Relaxed structures from a DFT study of interstitial H near the interface of amorphous HfO2 on amorphous InGa3Zn2O8

They can include metastable forms and reference structures, such as a clean host or a free molecule. Learned potentials proposed many of the starting structures, and made any amorphous part.

A periodic cell (Ga30HHf40In10O160Zn20, charge +1), relaxed in r2SCAN:
261
Lattice="11 0 0 0 11 0 0 0 25.96" pbc="T T T"
Ga 0.875 4.843 0.204
O 0.645 1.327 0.374
Ga 1.828 9.346 0.547
O 4.528 5.726 0.7
O 4.284 10.98 0.656
O 0.591 8.003 0.782
O 3.473 8.447 0.897
Zn 4.766 1.878 1.002
O 10.271 5.822 0.954
In 9.749 2.43 1.106
O 7.68 9.953 1.324
Zn 7.279 0.844 1.73
O 1.841 5.491 1.689
O 7.185 5.862 1.713
Zn 7.084 7.962 1.802
In 9.776 9.82 1.84
O 1.026 10.343 1.928
Ga 1.405 1.276 2.134
O 6.225 2.604 2.139
Zn 5.731 4.561 2.096
Ga 4.504 9.764 2.094
O 3.158 2.013 2.186
Ga 0.512 6.763 2.272
O 9.057 7.785 2.32
O 0.59 3.018 2.39
O 9.333 0.854 2.482
Ga 8.902 5.586 2.529
In 3.473 6.758 2.45
O 8.887 3.705 2.553
Zn 2.643 3.827 2.708
O 5.231 8.066 2.858
O 5.765 0.045 2.995
O 1.711 7.846 3.154
O 4.251 4.901 3.367
O 3.334 10.152 3.467
Zn 7.559 2.838 3.637
O 10.594 5.782 3.562
Zn 4.05 0.99 3.714
Ga 1.497 9.648 3.735
Ga 0.181 4.059 3.898
O 10.309 9.632 3.993
O 1.173 0.736 4.063
O 8.173 6.042 4.277
In 10.085 0.788 4.518
In 9.068 7.935 4.488
Ga 6.744 10.63 4.479
O 1.916 4.263 4.567
Ga 5.446 7.862 4.716
O 7.104 8.864 4.678
O 8.016 0.96 4.943
O 3.476 6.894 4.875
O 10.243 2.956 5.034
O 6.593 3.548 5.09
Ga 3.484 5.046 5.167
O 3.687 1.944 5.279
Ga 7.217 5.175 5.542
O 1.626 9.313 5.6
O 5.894 6.416 5.721
O 5.878 0.204 5.998
In 1.91 1.203 6.026
Ga 2.763 8.015 6.134
Zn 5.065 2.88 6.173
O 4.581 8.671 6.355
O 9.736 7.883 6.457
O 10.815 0.308 6.561
Zn 0.014 9.301 6.686
Ga 7.455 1.079 6.78
Ga 10.454 3.378 6.807
O 4.085 4.513 6.845
Ga 4.748 10.352 7.14
O 1.069 2.632 7.307
O 10.536 5.127 7.296
O 7.937 5.176 7.266
Zn 5.663 7.207 7.422
O 3.04 10.993 7.414
O 6.311 2.303 7.573
O 9.096 2.291 7.568
Ga 9.122 6.596 7.62
O 2.042 7.423 7.72
O 8.315 10.728 7.799
Ga 9.93 0.607 8.219
Zn 0.935 5.869 8.267
O 7.403 7.623 8.257
In 7.701 3.584 8.657
O 0.389 9.811 8.667
O 5.777 10.379 8.652
Ga 4.216 4.646 8.779
O 4.553 6.627 8.895
Ga 7.455 9.396 8.886
Ga 2.199 10.312 8.913
Zn 1.777 2.627 9.016
Zn 5.458 1.524 9.188
O 3.774 2.853 9.16
O 10.2 6.89 9.209
Ga 2.855 7.372 9.462
O 6.028 4.595 9.606
O 2.365 5.453 9.597
O 3.468 9.157 9.591
O 1.956 0.756 9.982
Ga 10.721 8.676 10.018
O 9.91 0.989 10.05
O 7.195 2.006 10.059
In 6.332 6.627 10.201
O 8.953 9.303 10.159
O 8.87 4.151 10.433
O 6.441 8.817 10.523
O 1.336 7.837 10.614
O 1.109 3.121 10.743
Ga 9.558 5.866 10.674
Ga 4.879 9.884 10.676
O 4.851 0.712 10.814
Ga 8.307 0.902 11.024
Zn 0.493 0.435 11.15
In 3.304 1.984 11.227
O 8.151 6.835 11.226
Ga 1.825 4.778 11.383
Zn 7.17 3.449 11.482
O 3.519 4.02 11.691
O 10.991 5.33 11.673
Ga 7.971 8.762 11.732
O 5.06 6.7 11.864
O 0.088 9.61 11.89
In 10.23 3.145 11.982
O 7.738 10.642 12.242
O 4.526 9.394 12.403
O 8.28 2.096 12.503
Ga 4.694 5.081 12.519
Ga 1.12 8.047 12.509
O 10.897 1.283 12.802
O 2.121 6.338 12.845
O 2.729 0.935 12.932
O 6.213 4.132 12.912
Zn 5.677 8.063 13.195
O 1.269 3.711 13.311
O 10.568 7.395 13.403
O 7.59 8.213 13.446
Zn 10.319 10.407 13.473
Zn 3.423 10.231 13.617
O 9.696 4.22 13.772
Hf 0.264 5.526 13.848
Hf 7.376 0.798 14.075
Hf 1.448 1.923 14.094
O 2.078 8.636 14.088
O 4.331 5.248 14.387
Zn 8.835 7.272 14.562
O 5.653 2.03 14.681
Hf 3.17 6.922 14.715
O 8.892 10.664 14.763
Hf 5.824 4.027 14.964
O 4.899 7.958 14.975
O 0.534 10.909 15.09
O 8.37 2.122 15.342
O 6.086 10.633 15.262
O 7.439 5.079 15.435
O 1.666 5.653 15.377
O 2.887 2.356 15.527
O 3.31 10.55 15.532
O 10.095 5.935 15.611
O 0.142 2.373 15.656
Hf 9.271 3.985 15.782
Hf 9.882 0.859 16.114
Hf 4.557 1.005 16.099
Hf 1.559 9.502 16.148
O 7.819 7.669 16.281
Hf 6.114 8.909 16.432
O 2.651 7.682 16.612
O 10.95 8.146 16.687
O 5.502 4.066 16.971
O 10.986 4.167 17.122
Hf 0.697 6.257 17.073
Hf 1.794 3.04 17.155
Hf 6.995 5.855 17.444
O 5.413 7.233 17.535
O 10.131 10.425 17.53
O 5.945 1.245 17.585
O 8.459 4.369 17.626
Hf 9.143 8.523 17.759
O 7.503 9.749 17.83
O 9.484 1.889 17.892
O 3.524 1.979 17.91
O 4.936 9.754 17.932
O 2.164 10.129 17.89
O 2.203 4.859 18.03
Hf 3.663 8.098 18.442
O 1.032 1.766 18.496
Hf 5.349 2.913 18.702
O 8.263 6.888 18.689
Hf 9.992 3.705 18.903
O 10.741 5.817 18.908
O 1.639 7.552 18.99
Hf 6.408 10.972 19.207
Hf 2.689 0.542 19.308
Hf 10.079 0.472 19.261
O 6.2 4.994 19.273
O 10.128 8.491 19.544
H 7.065 4.976 19.734
O 3.813 6.482 19.708
O 6.944 2.168 19.768
Hf 1.76 5.657 19.918
O 4.651 0.946 19.982
O 3.246 9.454 20.097
O 8.36 10.836 20.111
O 8.718 4.574 20.201
O 0.789 10.851 20.197
O 0.676 3.933 20.296
O 4.359 3.501 20.387
Hf 9.474 6.528 20.445
O 9.811 2.144 20.498
Hf 0.973 8.818 20.532
O 6.152 9.762 20.923
O 2.388 1.724 21.083
Hf 4.694 5.363 21.242
O 0.409 6.831 21.27
O 8.065 7.692 21.312
Hf 7.689 3.163 21.363
Hf 0.557 2.335 21.544
O 2.626 5.565 21.754
Hf 8.114 9.635 21.809
O 6.651 4.871 21.901
Hf 4.376 9.068 21.861
O 10.284 9.501 21.924
Hf 4.245 2.026 21.962
O 5.315 7.195 22.023
O 2.292 8.444 22.154
O 9.15 5.662 22.422
O 6.266 2.121 22.508
O 4.223 10.986 22.502
O 4.249 3.973 22.89
Hf 7.258 6.649 22.926
O 8.739 2.781 23.032
O 0.481 3.5 23.133
Hf 1.621 6.769 23.088
O 0.447 0.941 23.212
O 7.25 8.677 23.494
O 8.678 10.757 23.495
Hf 10.671 10.163 23.748
Hf 9.64 4.419 23.934
O 3.173 1.724 24.008
O 0.299 8.201 23.95
O 4.305 8.939 24.003
O 5.814 5.949 24.433
O 3.122 6.363 24.378
Hf 7.116 2.183 24.45
O 0.323 5.795 24.528
Hf 3.925 10.876 24.553
O 6.076 0.293 24.686
Hf 1.276 2.185 24.662
O 8.526 6.481 24.691
Hf 4.148 4.47 24.799
O 1.927 10.281 24.94
O 8.016 3.918 25.107
Hf 7.5 9.942 25.157
Hf 4.651 7.454 25.337
O 5.414 2.983 25.404
Hf 10.193 7.364 25.412
O 10.681 3.492 25.535
O 2.336 3.825 25.474
O 9.609 9.409 25.525
Zn 7.186 5.495 25.816
O 8.219 1.256 25.9
O 6.325 8.345 25.951

A periodic cell (Ga30HHf40In10O160Zn20, charge -1), relaxed in r2SCAN:
261
Lattice="11 0 0 0 11 0 0 0 25.96" pbc="T T T"
O 6.277 8.382 0.024
Ga 0.858 4.838 0.192
O 0.606 1.319 0.367
Ga 1.809 9.332 0.541
O 4.264 10.988 0.674
O 4.501 5.748 0.758
O 0.548 8.014 0.803
O 3.451 8.445 0.91
Zn 4.757 1.886 0.984
O 10.259 5.819 0.963
In 9.713 2.433 1.073
O 7.681 9.947 1.352
Zn 7.267 0.844 1.721
O 1.817 5.488 1.692
O 7.175 5.848 1.714
Zn 7.07 7.949 1.788
In 9.774 9.81 1.826
O 1.028 10.344 1.929
Ga 1.386 1.281 2.11
O 6.204 2.614 2.147
Zn 5.689 4.572 2.075
Ga 4.491 9.754 2.085
O 3.141 2.015 2.175
Ga 0.496 6.761 2.271
O 9.034 7.77 2.336
O 0.575 3.018 2.38
In 3.458 6.755 2.449
O 9.335 0.858 2.469
Ga 8.89 5.596 2.527
O 8.89 3.71 2.556
Zn 2.615 3.828 2.696
O 5.223 8.065 2.867
O 5.757 0.047 2.984
O 1.697 7.843 3.161
O 4.226 4.88 3.382
O 3.337 10.15 3.477
Zn 7.539 2.86 3.621
O 10.581 5.787 3.571
Zn 4.043 0.998 3.694
Ga 1.497 9.653 3.724
Ga 0.151 4.055 3.881
O 10.295 9.635 3.985
O 1.167 0.746 4.054
O 8.162 6.039 4.288
In 10.078 0.791 4.496
In 9.055 7.937 4.487
Ga 6.739 10.635 4.463
O 1.883 4.245 4.571
Ga 5.442 7.864 4.713
O 7.096 8.872 4.697
O 8.012 0.961 4.93
O 3.46 6.881 4.873
O 10.224 2.955 5.03
O 6.599 3.543 5.104
Ga 3.452 5.03 5.16
O 3.682 1.964 5.259
Ga 7.209 5.176 5.555
O 1.614 9.316 5.588
O 5.884 6.419 5.722
O 5.86 0.231 5.968
In 1.898 1.242 6.004
Ga 2.746 8.014 6.112
Zn 5.057 2.888 6.175
O 4.563 8.68 6.333
O 9.736 7.889 6.449
O 10.809 0.324 6.546
Zn 0.004 9.315 6.67
Ga 7.448 1.096 6.759
Ga 10.434 3.39 6.8
O 4.064 4.514 6.837
Ga 4.731 10.369 7.104
O 1.051 2.648 7.303
O 10.528 5.14 7.279
O 7.938 5.173 7.274
O 3.024 0.015 7.381
Zn 5.646 7.222 7.416
O 6.311 2.308 7.571
O 9.085 2.305 7.572
Ga 9.11 6.608 7.617
O 2.022 7.425 7.694
O 8.313 10.744 7.768
Ga 9.926 0.617 8.206
O 7.404 7.638 8.208
Zn 0.919 5.873 8.265
O 0.38 9.822 8.647
O 5.778 10.391 8.597
In 7.686 3.591 8.688
Ga 4.194 4.653 8.773
Ga 7.441 9.407 8.84
O 4.537 6.652 8.883
Ga 2.188 10.333 8.885
Zn 1.768 2.645 9.009
O 3.767 2.847 9.126
Zn 5.47 1.519 9.173
O 10.201 6.894 9.2
Ga 2.842 7.385 9.429
O 5.998 4.615 9.55
O 3.46 9.171 9.536
O 2.361 5.456 9.57
O 1.949 0.767 9.963
O 9.913 0.999 10.038
Ga 10.711 8.691 10.007
O 7.175 2.035 10.094
O 8.936 9.331 10.11
In 6.323 6.619 10.184
O 8.85 4.151 10.454
O 6.419 8.816 10.464
O 1.339 7.843 10.578
O 1.137 3.136 10.746
Ga 9.56 5.858 10.674
Ga 4.858 9.87 10.655
O 4.832 0.69 10.764
Ga 8.307 0.913 11.013
Zn 0.498 0.445 11.146
In 3.323 2.003 11.194
O 8.153 6.854 11.157
Ga 1.848 4.809 11.396
Zn 7.232 3.447 11.598
O 3.546 4.042 11.63
O 10.989 5.314 11.664
Ga 7.948 8.801 11.672
O 0.074 9.604 11.834
O 5.109 6.65 11.872
In 10.294 3.122 12.011
O 7.684 10.668 12.208
O 4.484 9.331 12.353
O 8.38 2.077 12.502
Ga 4.731 5.036 12.539
Ga 1.135 8.038 12.477
O 0.031 1.292 12.828
O 2.112 6.328 12.794
O 2.861 0.949 12.922
O 6.137 3.984 12.984
Zn 5.693 8.049 13.176
O 1.33 3.726 13.322
O 10.582 7.394 13.36
O 7.594 8.226 13.353
Zn 10.377 10.413 13.459
Zn 3.456 10.2 13.616
O 9.745 4.178 13.776
Hf 0.258 5.514 13.857
O 2.092 8.623 14.035
Hf 7.429 0.8 14.111
Hf 1.631 1.96 14.107
O 4.28 5.259 14.367
Zn 8.931 7.457 14.511
Hf 3.172 6.94 14.696
O 8.937 10.676 14.74
O 5.778 2.014 14.798
O 4.904 7.962 14.937
O 0.525 10.769 15.028
Hf 5.662 4.008 15.129
O 6.118 10.575 15.242
O 8.516 2.128 15.334
O 7.308 4.993 15.378
O 1.663 5.675 15.353
O 3.122 2.497 15.479
O 3.271 10.58 15.499
O 10.069 5.957 15.576
O 0.511 2.14 15.787
Hf 9.053 4.135 15.762
Hf 4.617 0.92 16.11
Hf 9.979 0.867 16.103
O 7.978 7.944 16.105
Hf 1.542 9.459 16.154
Hf 6.164 8.806 16.422
O 2.693 7.689 16.581
O 10.99 8.104 16.666
O 10.973 4.11 17.028
Hf 0.671 6.196 17.064
Hf 1.868 3.011 17.157
O 5.413 4.034 17.156
O 5.422 7.169 17.503
O 10.157 10.399 17.492
O 6.002 1.118 17.591
O 8.447 4.34 17.673
Hf 9.153 8.509 17.71
O 3.523 1.832 17.853
O 9.526 1.827 17.888
O 4.924 9.697 17.914
O 7.486 9.671 17.899
O 2.137 10.113 17.887
O 2.18 4.853 18.018
Hf 6.76 5.632 18.152
Hf 3.657 8.081 18.425
O 1.08 1.823 18.572
O 8.339 6.886 18.63
Hf 5.374 2.677 18.769
Hf 10.033 3.659 18.856
O 10.747 5.77 18.894
O 1.603 7.551 18.942
H 6.67 3.97 19.218
Hf 10.056 0.403 19.268
Hf 2.667 0.509 19.309
Hf 6.42 10.841 19.25
O 10.151 8.493 19.54
O 3.687 6.521 19.747
O 6.952 1.853 19.868
Hf 1.736 5.661 19.922
O 6.105 5.976 19.878
O 4.612 0.902 19.978
O 3.224 9.432 20.098
O 8.388 10.706 20.126
O 8.813 4.522 20.238
O 0.778 10.837 20.212
O 0.687 3.923 20.318
O 4.524 3.502 20.434
Hf 9.449 6.51 20.416
O 9.84 2.077 20.455
Hf 0.964 8.792 20.501
O 6.132 9.718 20.986
O 2.401 1.726 21.088
Hf 4.739 5.449 21.244
Hf 7.583 3.205 21.255
O 0.391 6.829 21.254
O 8.066 7.686 21.342
Hf 0.555 2.308 21.5
O 2.589 5.546 21.769
Hf 4.331 9.06 21.892
Hf 8.117 9.614 21.851
Hf 4.236 2.037 21.982
O 10.27 9.489 21.956
O 6.641 4.828 22.085
O 5.25 7.219 22.209
O 2.273 8.431 22.167
O 9.167 5.706 22.446
O 6.226 2.085 22.524
O 4.186 10.98 22.524
O 8.675 2.815 22.93
O 4.198 3.942 22.925
Hf 7.26 6.634 22.944
O 0.447 3.467 23.122
Hf 1.613 6.748 23.075
O 0.447 0.926 23.21
O 8.674 10.772 23.528
O 7.262 8.671 23.551
Hf 10.672 10.157 23.76
Hf 9.636 4.376 23.865
O 3.153 1.722 24.044
O 0.293 8.191 23.968
O 4.254 8.953 24.046
Hf 7.105 2.179 24.4
O 3.098 6.35 24.407
O 0.311 5.781 24.525
O 5.8 5.921 24.511
Hf 3.911 10.883 24.568
O 6.057 0.293 24.699
Hf 1.252 2.181 24.651
O 8.492 6.479 24.723
Hf 4.131 4.46 24.791
O 1.897 10.284 24.951
O 8.05 3.869 25.107
Hf 7.492 9.953 25.175
Hf 4.641 7.443 25.327
O 5.423 2.989 25.41
Hf 10.175 7.342 25.398
O 10.668 3.491 25.523
O 2.32 3.813 25.493
O 9.598 9.398 25.543
Zn 7.201 5.426 25.823
O 8.192 1.24 25.899

A periodic cell (Ga30HHf40In10O160Zn20, charge -1), relaxed in r2SCAN:
261
Lattice="11 0 0 0 11 0 0 0 25.96" pbc="T T T"
Ga 0.852 4.889 0.17
O 0.684 1.3 0.357
O 5.78 8.85 0.357
Ga 1.718 9.309 0.458
O 4.131 0.066 0.633
O 4.466 5.714 0.707
O 0.504 7.937 0.651
O 10.121 5.764 0.824
O 3.287 8.379 0.89
Zn 4.761 1.893 0.982
In 9.733 2.419 1.091
O 7.826 9.828 1.373
Zn 7.18 7.911 1.586
Zn 7.333 0.766 1.694
O 1.723 5.507 1.701
O 7.191 5.888 1.736
Ga 4.619 9.659 1.865
In 9.873 9.794 1.852
O 1.022 10.305 1.909
Zn 5.671 4.623 2.042
Ga 1.427 1.253 2.1
O 6.143 2.666 2.129
O 3.144 2.039 2.179
Ga 0.294 6.845 2.236
O 0.551 2.951 2.37
O 9.402 7.718 2.435
O 9.347 0.836 2.46
O 8.829 3.65 2.55
In 3.328 6.778 2.501
Zn 2.613 3.846 2.65
Ga 8.88 5.515 2.561
O 5.842 0.02 2.874
O 5.138 7.958 2.864
O 1.564 7.849 3.154
O 3.428 10.096 3.318
O 4.189 4.909 3.355
O 10.58 5.655 3.512
Zn 4.071 0.928 3.609
Zn 7.459 2.81 3.591
Ga 1.614 9.657 3.693
Ga 0.194 3.988 3.874
O 1.213 0.696 4.032
O 10.238 9.693 4.099
O 8.174 6.046 4.303
Ga 6.757 10.612 4.403
In 10.087 0.798 4.487
In 9.058 7.952 4.509
O 1.914 4.114 4.581
O 7.089 8.844 4.648
Ga 5.447 7.842 4.662
O 8 0.963 4.904
O 3.332 6.821 4.896
O 10.251 2.916 5.035
O 6.593 3.538 5.102
O 3.749 1.849 5.225
Ga 3.442 4.992 5.153
Ga 7.191 5.175 5.535
O 1.672 9.339 5.573
O 5.832 6.391 5.691
O 5.887 0.157 5.939
In 1.931 1.247 5.976
Zn 5.06 2.853 6.139
Ga 2.727 7.986 6.136
O 4.553 8.645 6.313
O 9.752 7.879 6.468
O 10.836 0.345 6.555
Zn 10.997 9.349 6.566
Ga 7.439 1.055 6.728
Ga 10.459 3.361 6.798
O 4.063 4.462 6.835
Ga 4.728 10.341 7.073
O 1.1 2.661 7.286
O 10.524 5.11 7.299
O 7.917 5.177 7.263
O 3.041 0.016 7.391
Zn 5.638 7.214 7.385
O 6.309 2.269 7.552
O 9.099 2.291 7.569
Ga 9.121 6.583 7.606
O 2.01 7.414 7.728
O 8.314 10.722 7.759
Ga 9.928 0.593 8.199
O 7.383 7.625 8.214
Zn 0.921 5.852 8.277
In 7.691 3.567 8.643
O 0.373 9.812 8.635
O 5.761 10.371 8.589
Ga 4.212 4.632 8.759
Ga 7.435 9.399 8.836
O 4.538 6.622 8.867
Ga 2.182 10.315 8.868
Zn 1.77 2.626 9.006
Zn 5.454 1.497 9.161
O 3.772 2.842 9.158
O 10.195 6.878 9.2
Ga 2.841 7.364 9.451
O 6.018 4.591 9.576
O 2.361 5.447 9.605
O 3.448 9.152 9.555
O 1.944 0.747 9.958
O 9.897 0.982 10.03
Ga 10.711 8.672 9.981
O 7.168 2.02 10.069
O 8.94 9.306 10.113
In 6.322 6.623 10.164
O 8.861 4.141 10.427
O 6.42 8.822 10.476
O 1.321 7.836 10.6
Ga 4.85 9.867 10.649
O 1.131 3.12 10.743
Ga 9.551 5.854 10.666
O 4.832 0.689 10.78
Ga 8.302 0.92 11.015
Zn 0.479 0.429 11.124
In 3.298 1.98 11.205
O 8.141 6.84 11.171
Ga 1.84 4.775 11.41
Zn 7.193 3.465 11.504
O 3.542 4.008 11.703
O 10.973 5.311 11.677
Ga 7.953 8.791 11.676
O 5.069 6.672 11.844
O 0.073 9.605 11.876
In 10.244 3.153 12.021
O 7.714 10.664 12.218
O 4.482 9.349 12.363
O 8.314 2.106 12.498
Ga 4.73 5.059 12.532
Ga 1.119 8.046 12.492
O 10.936 1.288 12.783
O 2.114 6.328 12.82
O 2.768 0.935 12.922
O 6.26 4.146 12.957
Zn 5.677 8.054 13.165
O 1.267 3.708 13.298
O 10.574 7.387 13.39
O 7.581 8.221 13.364
Zn 10.36 10.44 13.472
Zn 3.454 10.226 13.616
O 9.692 4.218 13.821
Hf 0.258 5.51 13.864
Hf 7.4 0.82 14.092
Hf 1.494 1.917 14.101
O 2.081 8.628 14.066
O 4.343 5.25 14.391
Zn 8.908 7.406 14.505
O 5.688 2.048 14.696
Hf 3.18 6.922 14.7
O 8.933 10.712 14.746
O 4.911 7.959 14.949
Hf 5.828 4.043 15.028
O 0.578 10.93 15.064
O 6.114 10.628 15.237
O 8.39 2.157 15.367
O 1.684 5.639 15.357
O 2.921 2.389 15.51
O 3.327 10.56 15.514
O 7.403 5.068 15.597
O 10.127 5.938 15.622
O 0.21 2.382 15.662
Hf 9.248 4.055 15.868
Hf 9.915 0.915 16.124
Hf 4.577 1.011 16.1
O 7.965 7.914 16.114
Hf 1.566 9.493 16.131
Hf 6.165 8.881 16.402
O 2.691 7.667 16.585
O 0.01 8.138 16.649
O 5.474 3.982 17.034
Hf 0.724 6.231 17.07
Hf 1.782 3.032 17.155
O 10.976 4.146 17.167
O 5.494 7.181 17.518
O 10.178 10.429 17.47
O 5.939 1.204 17.584
O 8.538 4.481 17.739
Hf 9.15 8.582 17.653
Hf 6.845 5.615 17.776
O 7.517 9.774 17.823
O 3.511 1.938 17.878
O 9.514 1.88 17.911
O 4.955 9.685 17.911
O 2.206 10.059 17.872
O 2.225 4.864 17.993
Hf 3.693 8.072 18.416
O 1.061 1.708 18.46
O 8.224 6.965 18.664
Hf 5.288 2.804 18.797
O 10.78 5.821 18.897
O 1.676 7.528 18.983
Hf 9.992 3.726 19.06
Hf 6.406 10.935 19.23
Hf 10.095 0.437 19.261
Hf 2.677 0.504 19.274
H 8.296 3.226 19.465
O 6.218 4.689 19.454
O 10.181 8.556 19.461
O 3.871 6.416 19.641
O 4.584 0.865 19.945
O 6.763 1.941 19.913
Hf 1.797 5.637 19.912
O 3.255 9.391 20.089
O 8.38 10.793 20.114
O 0.825 10.806 20.152
O 0.818 3.881 20.267
Hf 9.504 6.706 20.268
O 4.218 3.437 20.432
O 9.955 2.05 20.521
Hf 1.021 8.814 20.525
O 9.178 4.78 20.809
O 6.168 9.691 20.895
O 2.419 1.596 21.113
Hf 7.65 3.334 21.192
Hf 4.736 5.3 21.185
O 0.391 6.834 21.267
Hf 0.643 2.306 21.543
O 8.202 7.66 21.477
O 2.66 5.619 21.735
Hf 8.146 9.663 21.83
Hf 4.37 9.079 21.854
O 10.298 9.549 21.88
Hf 4.259 2.014 22.012
O 6.68 4.989 21.986
O 5.234 7.187 21.986
O 2.276 8.479 22.17
O 6.246 2.182 22.527
O 4.309 10.976 22.512
O 8.675 2.869 22.926
O 4.265 4.021 22.912
Hf 7.055 6.775 22.962
O 0.556 3.494 23.122
Hf 1.61 6.777 23.084
O 0.462 0.968 23.219
O 7.043 8.777 23.472
O 8.688 10.71 23.512
O 8.904 6.115 23.727
Hf 10.75 10.153 23.745
Hf 9.71 4.276 23.922
O 0.233 8.166 23.87
O 3.221 1.702 23.996
O 4.247 8.902 23.993
Hf 7.091 2.197 24.428
O 3.118 6.379 24.393
O 0.367 5.763 24.503
O 5.875 6.088 24.559
Hf 3.992 10.845 24.563
O 6.119 0.281 24.739
Hf 1.331 2.157 24.668
Hf 4.135 4.499 24.83
O 1.885 10.258 24.862
O 8.08 3.916 25.166
Hf 7.592 9.841 25.196
Hf 10.032 7.333 25.301
O 5.425 3.012 25.377
Hf 4.559 7.488 25.411
O 10.708 3.441 25.51
O 2.35 3.821 25.493
O 9.77 9.577 25.513
O 8.061 7.624 25.669
Zn 7.417 5.611 25.782
O 8.209 1.256 25.921
